Relaxed structures from a DFT study of the reaction Ge (adatom) + Si (top layer) → Ge (top layer) + Si (adatom) (an adatom's exchange into the top layer) on clean Si0.5Ge0.5(001)-2×1, strained to the lattice of Si (−2.0%)

They can include metastable forms and reference structures, such as a clean host or a free molecule. Learned potentials proposed many of the starting structures, and made any amorphous part.

A slab (Ge56H32Si57), relaxed in r2SCAN+rVV10 with the first 64 atoms held:
145
Lattice="15.3748 0 0 0 15.3748 0 0 0 22.5" pbc="T T F"
H 1.922 0.803 6.033
H 5.766 0.766 6
H 9.609 0.803 6.033
H 13.453 0.766 6
H 1.922 3.04 6.033
H 9.609 3.04 6.033
H 5.766 3.078 6
H 13.453 3.078 6
H 1.922 4.647 6.033
H 5.766 4.647 6.033
H 9.609 4.61 6
H 13.453 4.61 6
H 1.922 6.884 6.033
H 5.766 6.884 6.033
H 9.609 6.921 6
H 13.453 6.921 6
H 1.922 8.453 6
H 5.766 8.453 6
H 9.609 8.453 6
H 13.453 8.491 6.033
H 13.453 10.728 6.033
H 1.922 10.765 6
H 5.766 10.765 6
H 9.609 10.765 6
H 1.922 12.335 6.033
H 5.766 12.335 6.033
H 9.609 12.297 6
H 13.453 12.335 6.033
H 1.922 14.571 6.033
H 5.766 14.571 6.033
H 9.609 14.609 6
H 13.453 14.571 6.033
Si 1.922 1.922 7.018
Ge 5.766 1.922 7.018
Si 9.609 1.922 7.018
Ge 13.453 1.922 7.018
Si 1.922 5.766 7.018
Si 5.766 5.766 7.018
Ge 9.609 5.766 7.018
Ge 13.453 5.766 7.018
Ge 1.922 9.609 7.018
Ge 5.766 9.609 7.018
Ge 9.609 9.609 7.018
Si 13.453 9.609 7.018
Si 1.922 13.453 7.018
Si 5.766 13.453 7.018
Ge 9.609 13.453 7.018
Si 13.453 13.453 7.018
Si 0 1.922 8.424
Ge 3.844 1.922 8.424
Si 7.687 1.922 8.424
Ge 11.531 1.922 8.424
Ge 0 5.766 8.424
Si 3.844 5.766 8.424
Ge 7.687 5.766 8.424
Ge 11.531 5.766 8.424
Ge 0 9.609 8.424
Si 3.844 9.609 8.424
Si 7.687 9.609 8.424
Si 11.531 9.609 8.424
Ge 0 13.453 8.424
Ge 3.844 13.453 8.424
Si 7.687 13.453 8.424
Si 11.531 13.453 8.424
Si 15.343 0.028 9.812
Ge 7.646 3.827 9.816
Si 11.564 3.844 9.822
Ge 15.301 3.815 9.839
Si 3.856 3.868 9.781
Si 0.019 7.683 9.825
Ge 3.872 7.685 9.827
Ge 11.574 7.719 9.843
Ge 3.834 11.499 9.846
Si 7.661 11.533 9.79
Si 11.535 11.531 9.779
Si 15.348 11.534 9.837
Si 7.699 15.37 9.765
Ge 3.85 0.004 9.87
Ge 7.696 7.711 9.857
Ge 11.574 15.341 9.855
Ge 1.936 3.777 11.148
Si 9.597 11.538 11.087
Si 9.582 15.357 11.132
Si 1.873 0.002 11.152
Ge 9.617 3.796 11.157
Si 1.921 7.698 11.159
Si 9.647 7.723 11.19
Si 1.876 11.521 11.171
Si 13.401 3.816 11.289
Ge 5.718 3.89 11.278
Ge 13.524 7.726 11.307
Ge 5.774 11.531 11.321
Ge 13.424 11.556 11.288
Ge 5.836 15.343 11.271
Si 13.495 15.36 11.292
Ge 5.78 7.704 11.369
Si 1.858 1.867 12.543
Si 9.574 1.859 12.509
Ge 2.019 5.739 12.531
Ge 9.642 5.771 12.55
Si 1.908 9.604 12.501
Si 9.602 9.655 12.476
Si 9.571 13.441 12.45
Ge 1.856 13.466 12.542
Ge 5.774 1.928 12.677
Si 13.404 1.912 12.652
Ge 13.471 5.742 12.736
Si 13.508 13.479 12.738
Si 13.497 9.637 12.75
Ge 5.763 13.463 12.832
Ge 5.785 5.768 12.852
Ge 5.772 9.63 12.863
Si 3.745 1.941 13.897
Ge 11.441 1.842 14.015
Si 0.095 5.764 14.046
Ge 11.469 9.511 14.031
Si 0.096 9.726 14.044
Ge 11.452 13.638 13.98
Ge 15.33 1.739 14.052
Ge 7.748 1.999 14.117
Si 3.679 9.516 14.071
Si 7.854 9.742 14.078
Si 7.827 13.31 14.056
Si 0.06 13.451 14.102
Si 3.713 13.605 14.131
Ge 7.806 5.66 14.217
Ge 3.77 5.831 14.243
Ge 11.513 5.902 14.191
Si 0.899 3.745 14.817
Si 1.044 7.744 14.811
Si 8.743 7.729 14.849
Si 8.685 15.329 14.815
Si 10.57 3.863 14.853
Ge 2.768 11.563 14.898
Ge 10.548 11.581 14.862
Ge 2.856 0.093 15.424
Ge 3.199 3.756 15.513
Si 0.473 11.556 15.488
Si 3.223 7.765 15.608
Si 10.952 7.766 15.621
Si 8.258 11.54 15.592
Ge 10.966 0.025 15.692
Ge 0.321 15.287 15.701
Ge 8.315 3.785 15.8
Ge 4.528 1.706 16.25

A slab (Ge56H32Si57), relaxed in r2SCAN+rVV10 with the first 64 atoms held:
145
Lattice="15.3748 0 0 0 15.3748 0 0 0 22.5" pbc="T T F"
H 1.922 0.803 6.033
H 5.766 0.766 6
H 9.609 0.803 6.033
H 13.453 0.766 6
H 1.922 3.04 6.033
H 9.609 3.04 6.033
H 5.766 3.078 6
H 13.453 3.078 6
H 1.922 4.647 6.033
H 5.766 4.647 6.033
H 9.609 4.61 6
H 13.453 4.61 6
H 1.922 6.884 6.033
H 5.766 6.884 6.033
H 9.609 6.921 6
H 13.453 6.921 6
H 1.922 8.453 6
H 5.766 8.453 6
H 9.609 8.453 6
H 13.453 8.491 6.033
H 13.453 10.728 6.033
H 1.922 10.765 6
H 5.766 10.765 6
H 9.609 10.765 6
H 1.922 12.335 6.033
H 5.766 12.335 6.033
H 9.609 12.297 6
H 13.453 12.335 6.033
H 1.922 14.571 6.033
H 5.766 14.571 6.033
H 9.609 14.609 6
H 13.453 14.571 6.033
Si 1.922 1.922 7.018
Ge 5.766 1.922 7.018
Si 9.609 1.922 7.018
Ge 13.453 1.922 7.018
Si 1.922 5.766 7.018
Si 5.766 5.766 7.018
Ge 9.609 5.766 7.018
Ge 13.453 5.766 7.018
Ge 1.922 9.609 7.018
Ge 5.766 9.609 7.018
Ge 9.609 9.609 7.018
Si 13.453 9.609 7.018
Si 1.922 13.453 7.018
Si 5.766 13.453 7.018
Ge 9.609 13.453 7.018
Si 13.453 13.453 7.018
Si 0 1.922 8.424
Ge 3.844 1.922 8.424
Si 7.687 1.922 8.424
Ge 11.531 1.922 8.424
Ge 0 5.766 8.424
Si 3.844 5.766 8.424
Ge 7.687 5.766 8.424
Ge 11.531 5.766 8.424
Ge 0 9.609 8.424
Si 3.844 9.609 8.424
Si 7.687 9.609 8.424
Si 11.531 9.609 8.424
Ge 0 13.453 8.424
Ge 3.844 13.453 8.424
Si 7.687 13.453 8.424
Si 11.531 13.453 8.424
Si 7.672 0.002 9.801
Si 15.318 0.027 9.815
Ge 7.69 3.823 9.842
Si 11.623 3.842 9.824
Ge 15.347 3.812 9.84
Si 3.888 3.857 9.772
Ge 3.802 7.699 9.796
Ge 7.655 7.712 9.84
Ge 11.538 7.725 9.84
Si 15.345 7.684 9.819
Ge 3.882 11.501 9.84
Si 7.693 11.526 9.774
Si 11.549 11.526 9.788
Si 15.365 11.532 9.812
Ge 3.845 0.004 9.883
Ge 11.532 15.346 9.876
Si 1.851 0.034 11.146
Ge 1.99 3.813 11.147
Si 1.864 7.717 11.143
Si 1.904 11.515 11.116
Si 9.606 11.535 11.102
Si 9.546 0.01 11.196
Ge 9.699 3.792 11.171
Si 9.594 7.745 11.172
Ge 5.803 0.016 11.343
Ge 5.733 3.805 11.283
Si 13.465 3.799 11.299
Ge 5.702 7.733 11.29
Ge 13.475 7.699 11.31
Ge 5.841 11.528 11.309
Ge 13.468 11.539 11.271
Si 13.465 15.366 11.301
Si 1.929 1.897 12.532
Ge 1.958 5.791 12.535
Ge 9.767 5.811 12.52
Si 1.893 9.632 12.465
Si 9.562 9.646 12.5
Si 9.583 13.424 12.474
Ge 1.902 13.451 12.488
Si 9.57 1.904 12.585
Si 13.436 1.897 12.691
Ge 5.691 5.775 12.68
Si 13.494 9.623 12.726
Si 13.486 13.465 12.713
Ge 13.538 5.718 12.751
Ge 5.742 9.614 12.83
Ge 5.789 13.445 12.82
Ge 5.766 1.939 12.868
Ge 7.771 5.772 13.877
Ge 0.039 1.845 14.046
Si 0.095 9.521 14.009
Si 3.659 9.707 14.031
Ge 11.457 9.652 13.993
Ge 11.461 13.265 14
Si 3.701 2.004 14.086
Ge 11.471 2.024 14.062
Si 0.131 5.885 14.102
Si 7.782 9.532 14.115
Si 3.735 13.283 14.075
Si 0.046 13.551 14.063
Si 7.833 13.551 14.086
Ge 7.825 1.94 14.237
Ge 11.599 5.513 14.218
Ge 3.81 5.643 14.231
Si 0.972 3.863 14.846
Si 10.692 7.577 14.78
Si 2.808 7.69 14.808
Si 0.941 11.543 14.777
Si 8.706 11.54 14.852
Ge 2.856 15.321 14.885
Ge 10.553 15.32 14.874
Si 8.425 7.615 15.384
Ge 8.652 3.957 15.489
Si 0.579 7.735 15.519
Si 8.282 15.331 15.601
Si 11.105 3.74 15.735
Ge 3.212 11.489 15.661
Ge 10.998 11.464 15.69
Ge 0.474 15.35 15.69
Ge 3.236 3.747 15.754
Ge 7.094 5.721 16.339

A slab (Ge56H32Si57), relaxed in r2SCAN+rVV10 with the first 64 atoms held:
145
Lattice="15.3748 0 0 0 15.3748 0 0 0 25" pbc="T T F"
H 1.922 0.803 6.033
H 5.766 0.766 6
H 9.609 0.803 6.033
H 13.453 0.766 6
H 1.922 3.04 6.033
H 9.609 3.04 6.033
H 5.766 3.078 6
H 13.453 3.078 6
H 1.922 4.647 6.033
H 5.766 4.647 6.033
H 9.609 4.61 6
H 13.453 4.61 6
H 1.922 6.884 6.033
H 5.766 6.884 6.033
H 9.609 6.921 6
H 13.453 6.921 6
H 1.922 8.453 6
H 5.766 8.453 6
H 9.609 8.453 6
H 13.453 8.491 6.033
H 13.453 10.728 6.033
H 1.922 10.765 6
H 5.766 10.765 6
H 9.609 10.765 6
H 1.922 12.335 6.033
H 5.766 12.335 6.033
H 9.609 12.297 6
H 13.453 12.335 6.033
H 1.922 14.571 6.033
H 5.766 14.571 6.033
H 9.609 14.609 6
H 13.453 14.571 6.033
Si 1.922 1.922 7.018
Ge 5.766 1.922 7.018
Si 9.609 1.922 7.018
Ge 13.453 1.922 7.018
Si 1.922 5.766 7.018
Si 5.766 5.766 7.018
Ge 9.609 5.766 7.018
Ge 13.453 5.766 7.018
Ge 1.922 9.609 7.018
Ge 5.766 9.609 7.018
Ge 9.609 9.609 7.018
Si 13.453 9.609 7.018
Si 1.922 13.453 7.018
Si 5.766 13.453 7.018
Ge 9.609 13.453 7.018
Si 13.453 13.453 7.018
Si 0 1.922 8.424
Ge 3.844 1.922 8.424
Si 7.687 1.922 8.424
Ge 11.531 1.922 8.424
Ge 0 5.766 8.424
Si 3.844 5.766 8.424
Ge 7.687 5.766 8.424
Ge 11.531 5.766 8.424
Ge 0 9.609 8.424
Si 3.844 9.609 8.424
Si 7.687 9.609 8.424
Si 11.531 9.609 8.424
Ge 0 13.453 8.424
Ge 3.844 13.453 8.424
Si 7.687 13.453 8.424
Si 11.531 13.453 8.424
Si 15.319 0.028 9.814
Ge 7.685 3.827 9.849
Ge 15.336 3.814 9.842
Si 3.9 3.868 9.791
Si 11.601 3.854 9.841
Ge 3.806 7.679 9.8
Ge 7.658 7.711 9.842
Ge 11.537 7.713 9.843
Si 15.346 7.681 9.818
Ge 3.87 11.51 9.825
Si 7.697 11.532 9.765
Si 11.566 11.535 9.775
Si 15.373 11.535 9.81
Si 7.673 15.372 9.8
Ge 11.538 15.342 9.871
Ge 3.844 15.368 9.881
Si 1.851 0.025 11.146
Ge 1.981 3.809 11.143
Si 1.864 7.716 11.143
Si 1.909 11.513 11.118
Si 9.624 11.588 11.069
Ge 9.674 3.849 11.211
Si 9.593 7.762 11.177
Si 9.553 15.351 11.184
Si 13.466 -0.001 11.299
Ge 5.755 3.826 11.328
Si 13.449 3.813 11.309
Ge 5.708 7.663 11.297
Ge 13.477 7.7 11.309
Ge 5.825 11.549 11.268
Ge 13.48 11.554 11.262
Ge 5.801 15.334 11.339
Si 9.668 9.706 12.426
Si 1.921 1.891 12.523
Si 9.596 1.888 12.533
Ge 1.911 5.785 12.529
Si 1.917 9.629 12.466
Ge 1.908 13.446 12.498
Si 9.561 13.421 12.513
Ge 9.596 5.875 12.616
Si 13.436 1.909 12.693
Ge 5.709 9.605 12.709
Si 13.527 9.632 12.702
Si 13.486 13.48 12.71
Ge 5.719 1.896 12.819
Ge 13.502 5.729 12.776
Ge 5.728 5.759 12.82
Ge 5.827 13.406 12.864
Si 7.802 9.605 13.824
Ge 0.039 1.859 14.042
Si 0.114 9.546 13.992
Si 3.697 9.692 14.025
Ge 11.508 9.727 13.962
Ge 11.474 13.246 13.996
Ge 7.783 1.731 14.127
Si 3.683 1.976 14.082
Ge 11.46 1.995 14.062
Si 0.102 5.908 14.125
Si 3.75 13.254 14.081
Si 0.043 13.565 14.066
Ge 3.74 5.621 14.221
Ge 11.531 5.591 14.229
Ge 7.713 5.888 14.247
Si 7.875 13.382 14.162
Si 2.805 7.694 14.81
Si 10.69 7.689 14.775
Si 0.955 11.564 14.777
Si 0.952 3.881 14.851
Ge 2.853 15.285 14.883
Ge 10.55 15.286 14.874
Ge 8.708 3.8 15.013
Si 8.61 11.399 15.257
Si 8.429 7.893 15.383
Si 0.577 7.77 15.518
Si 8.279 15.241 15.609
Si 11.017 3.747 15.682
Ge 3.233 11.464 15.662
Ge 11.053 11.46 15.702
Ge 0.473 15.362 15.689
Ge 3.209 3.724 15.754
Ge 7.1 9.789 16.246

A slab (Ge56H32Si57), relaxed in r2SCAN+rVV10 with the first 64 atoms held:
145
Lattice="15.3748 0 0 0 15.3748 0 0 0 25" pbc="T T F"
H 1.922 0.803 6.033
H 5.766 0.766 6
H 9.609 0.803 6.033
H 13.453 0.766 6
H 1.922 3.04 6.033
H 9.609 3.04 6.033
H 5.766 3.078 6
H 13.453 3.078 6
H 1.922 4.647 6.033
H 5.766 4.647 6.033
H 9.609 4.61 6
H 13.453 4.61 6
H 1.922 6.884 6.033
H 5.766 6.884 6.033
H 9.609 6.921 6
H 13.453 6.921 6
H 1.922 8.453 6
H 5.766 8.453 6
H 9.609 8.453 6
H 13.453 8.491 6.033
H 13.453 10.728 6.033
H 1.922 10.765 6
H 5.766 10.765 6
H 9.609 10.765 6
H 1.922 12.335 6.033
H 5.766 12.335 6.033
H 9.609 12.297 6
H 13.453 12.335 6.033
H 1.922 14.571 6.033
H 5.766 14.571 6.033
H 9.609 14.609 6
H 13.453 14.571 6.033
Si 1.922 1.922 7.018
Ge 5.766 1.922 7.018
Si 9.609 1.922 7.018
Ge 13.453 1.922 7.018
Si 1.922 5.766 7.018
Si 5.766 5.766 7.018
Ge 9.609 5.766 7.018
Ge 13.453 5.766 7.018
Ge 1.922 9.609 7.018
Ge 5.766 9.609 7.018
Ge 9.609 9.609 7.018
Si 13.453 9.609 7.018
Si 1.922 13.453 7.018
Si 5.766 13.453 7.018
Ge 9.609 13.453 7.018
Si 13.453 13.453 7.018
Si 0 1.922 8.424
Ge 3.844 1.922 8.424
Si 7.687 1.922 8.424
Ge 11.531 1.922 8.424
Ge 0 5.766 8.424
Si 3.844 5.766 8.424
Ge 7.687 5.766 8.424
Ge 11.531 5.766 8.424
Ge 0 9.609 8.424
Si 3.844 9.609 8.424
Si 7.687 9.609 8.424
Si 11.531 9.609 8.424
Ge 0 13.453 8.424
Ge 3.844 13.453 8.424
Si 7.687 13.453 8.424
Si 11.531 13.453 8.424
Si 7.677 0.001 9.783
Si 15.322 0.032 9.808
Ge 7.68 3.812 9.846
Si 11.599 3.836 9.839
Ge 15.336 3.816 9.84
Si 3.9 3.868 9.792
Ge 3.838 7.693 9.829
Si 15.344 7.685 9.823
Si -0.001 11.53 9.809
Ge 3.867 11.492 9.823
Si 7.701 11.527 9.767
Si 11.564 11.53 9.777
Ge 3.808 0.009 9.851
Ge 7.662 7.717 9.862
Ge 11.516 7.721 9.861
Ge 11.551 15.348 9.856
Ge 1.98 3.819 11.144
Si 1.869 7.723 11.141
Si 1.908 11.511 11.119
Si 9.626 11.501 11.079
Si 1.844 0.028 11.15
Ge 9.669 3.778 11.2
Si 9.579 7.75 11.23
Si 9.568 15.331 11.156
Ge 5.768 0.027 11.255
Si 13.474 0.009 11.287
Si 13.45 3.832 11.306
Ge 5.755 3.859 11.331
Ge 13.469 7.709 11.313
Ge 5.823 11.482 11.262
Ge 13.481 11.531 11.26
Ge 5.741 7.728 11.371
Si 9.653 13.391 12.438
Si 1.917 1.9 12.521
Ge 1.916 5.794 12.53
Si 1.906 9.632 12.474
Si 9.572 9.682 12.54
Ge 1.928 13.447 12.493
Si 9.57 1.811 12.569
Ge 9.627 5.778 12.563
Si 13.457 1.924 12.677
Si 13.482 9.627 12.736
Ge 5.724 13.447 12.664
Si 13.538 13.477 12.667
Ge 5.695 1.914 12.804
Ge 13.484 5.744 12.784
Ge 5.753 5.784 12.837
Ge 5.797 9.646 12.889
Si 7.78 13.479 13.824
Ge 11.536 13.247 13.941
Ge 0.044 1.853 14.048
Si 0.093 9.537 14.002
Si 3.678 9.716 14.04
Ge 11.473 9.739 14.035
Si 3.676 2.004 14.082
Ge 11.494 2.077 14.06
Si 0.095 5.904 14.117
Si 3.779 13.281 14.071
Si 0.066 13.554 14.052
Ge 7.733 1.82 14.165
Ge 3.746 5.652 14.22
Ge 11.487 5.672 14.202
Ge 7.774 5.968 14.203
Si 7.863 9.682 14.165
Si 0.954 3.882 14.847
Si 2.79 7.715 14.825
Si 10.551 7.73 14.843
Si 0.955 11.55 14.774
Ge 10.736 15.319 14.828
Ge 2.877 15.304 14.878
Ge 8.713 3.89 15.022
Ge 8.615 11.668 15.374
Si 8.391 15.203 15.373
Si 0.56 7.76 15.518
Si 8.357 7.846 15.596
Si 11.027 3.818 15.679
Ge 3.236 11.501 15.661
Ge 11.14 11.556 15.726
Ge 0.489 15.347 15.686
Ge 3.21 3.752 15.752
Si 7.092 13.358 16.136
